Relaxed point defects in La4Rh3Pt9 (Pm-3m)

Each is one defect in a periodic cell, named by the atoms that it adds and removes. Nearby atoms may have rearranged, and its site needn't be the most stable one. Unless it was free, the lattice is the bulk crystal's, which may come from another functional.

One interstitial B atom (BLa16Pt36Rh12, net moment 6.5 μB), relaxed in r2SCAN with the lattice free:
65
Lattice="-8.3965 -8.3965 0 0 8.3965 8.3965 16.793 16.793 -16.793" pbc="T T T"
Pt 8.386 10.474 -12.62
Pt 10.481 12.581 -12.611
Pt 12.584 14.685 -12.611
Pt 14.691 16.78 -12.62
La 6.305 10.464 -10.493
Pt 8.386 12.591 -10.503
La 10.461 14.705 -10.488
Pt 12.575 16.78 -10.503
Pt 4.178 6.293 -8.413
Rh 6.233 8.383 -8.413
Rh 8.386 10.536 -8.413
Pt 10.476 12.591 -8.413
Rh 8.386 14.729 -8.413
Rh 10.436 16.78 -8.413
Pt 12.575 18.87 -8.413
Pt 14.691 20.987 -8.413
Rh 8.386 16.78 -6.362
Pt 4.178 8.383 -6.322
La 6.305 10.464 -6.332
Pt 8.386 12.591 -6.322
La 10.461 14.705 -6.338
La 10.461 18.855 -6.338
Pt 12.584 20.978 -6.318
La 14.707 23.101 -6.338
Pt -2.102 -0.013 -4.205
Pt -0.011 2.077 -4.205
Pt 2.084 4.185 -4.215
Pt 4.187 6.288 -4.215
Pt 4.187 10.478 -4.215
Pt 6.291 12.581 -4.215
Pt 8.386 14.689 -4.224
Pt 10.476 16.78 -4.224
Rh 8.386 16.78 -2.169
La -2.086 2.062 -2.091
Pt -0.011 4.176 -2.107
La 2.069 6.303 -2.097
Pt 4.197 8.383 -2.107
Pt 4.187 12.581 -2.111
La 6.305 14.699 -2.097
La 10.466 18.86 -2.097
Pt -4.2 -2.104 -0.016
Rh -2.062 -0.013 -0.016
Rh -0.011 2.037 -0.016
Pt -2.102 4.176 -0.016
Pt 2.08 4.176 -0.016
Rh -0.011 6.231 -0.016
Rh 2.142 8.383 -0.016
Pt 4.197 10.474 -0.016
B 8.386 16.78 -0.016
Pt -4.2 -0.013 2.074
La -2.086 2.062 2.059
Pt -0.011 4.176 2.074
La 2.069 6.303 2.064
Rh -0.011 8.383 2.136
La 2.069 10.464 2.064
Pt 4.187 12.581 2.079
La 6.305 14.699 2.064
Pt -4.209 2.082 4.182
Pt -2.106 4.185 4.182
Pt -0.011 6.293 4.191
Pt 2.08 8.383 4.191
Pt -4.209 4.185 6.285
La -2.086 6.308 6.305
Rh -0.011 8.383 6.329
La 2.064 10.458 6.305
